Relaxed structures: In0.5Al0.4375Ga0.0625As/GaAs0.0625Sb0.9375 on InP(001)

Each layer is strained to the substrate's lattice, and an alloy is one quasirandom cell.

A superlattice of the two layers (Al11As26Ga25In12Sb22), relaxed in r2SCAN:
96
Lattice="8.3226 0 0 0 8.3226 0 0 0 36.3314" pbc="T T T"
Al 0.047 4.181 0.643
Al 4.119 4.18 0.63
In 0.024 8.304 0.713
Al 4.14 8.303 0.694
As 6.24 4.163 1.927
As 6.129 0.001 2.107
As 2.089 4.255 2.061
As 2.199 8.227 2.197
In 2.119 2.117 3.622
In 6.199 2.135 3.606
Al 2.116 6.203 3.589
In 6.202 6.191 3.607
As 0.111 6.231 4.997
As 8.316 2.08 5.126
As 4.042 6.119 5.118
As 4.164 2.191 5.25
In 0.04 4.197 6.645
Al 4.125 4.196 6.646
In 0.039 8.275 6.638
In 4.124 8.278 6.638
As 6.136 4.269 8.049
As 2.195 4.163 8.17
As 6.242 8.213 8.166
As 2.082 0 8.285
Al 2.113 2.117 9.579
In 6.202 2.116 9.57
Al 2.11 6.207 9.569
Ga 6.202 6.202 9.561
As 8.318 6.117 10.864
As 0.104 2.2 10.976
As 4.155 6.233 10.988
As 4.048 2.087 11.1
Al 0.021 4.196 12.399
Al 4.139 4.194 12.415
In 0.037 8.284 12.353
Al 4.13 8.288 12.393
As 6.245 4.167 13.725
As 6.153 0 13.756
As 2.077 4.288 13.802
As 2.176 8.207 13.876
In 2.095 2.104 15.282
In 6.225 2.079 15.325
Al 2.096 6.229 15.328
In 6.227 6.249 15.334
As 4.051 6.247 16.827
As 0.109 6.261 16.793
As 0.021 2.065 16.868
As 4.138 2.078 16.904
Ga 0.025 4.179 18.159
Ga 4.136 4.182 18.194
Ga 0.102 8.308 18.235
Ga 4.061 8.308 18.251
Sb 6.251 4.183 19.719
As 2.078 8.321 19.735
Sb 6.247 8.303 19.719
Sb 2.071 4.162 19.765
Ga 2.077 1.978 21.221
Ga 2.078 6.345 21.223
Ga 6.245 2.08 21.267
Ga 6.246 6.244 21.308
Sb 0.01 2.061 22.829
Sb 4.152 2.063 22.824
Sb 0.02 6.263 22.844
Sb 4.142 6.261 22.837
Ga 4.165 0.004 24.423
Ga 8.32 0.004 24.427
Ga 0.014 4.159 24.397
Ga 4.148 4.159 24.396
Sb 2.08 0.002 25.989
Sb 6.243 0.001 25.991
Sb 2.081 4.16 25.988
Sb 6.243 4.162 25.987
Ga 2.079 2.081 27.558
Ga 6.245 2.067 27.575
Ga 2.079 6.243 27.56
Ga 6.245 6.257 27.576
Sb 0.014 2.062 29.148
Sb 4.149 2.054 29.136
Sb 4.15 6.27 29.142
Sb 0.013 6.263 29.154
Ga 4.167 4.158 30.656
Ga 8.319 4.159 30.69
Ga 0.09 0.005 30.779
Ga 4.077 0.005 30.775
As 2.085 0.004 32.246
Sb 6.225 4.149 32.249
Sb 2.1 4.159 32.222
Sb 6.243 0.013 32.274
Ga 2.1 1.996 33.719
Ga 2.101 6.329 33.706
Ga 6.223 6.236 33.808
Ga 6.223 2.087 33.858
Sb 0.046 2.137 35.33
Sb 0.028 6.186 35.288
Sb 4.113 2.054 35.402
Sb 4.134 6.268 35.361
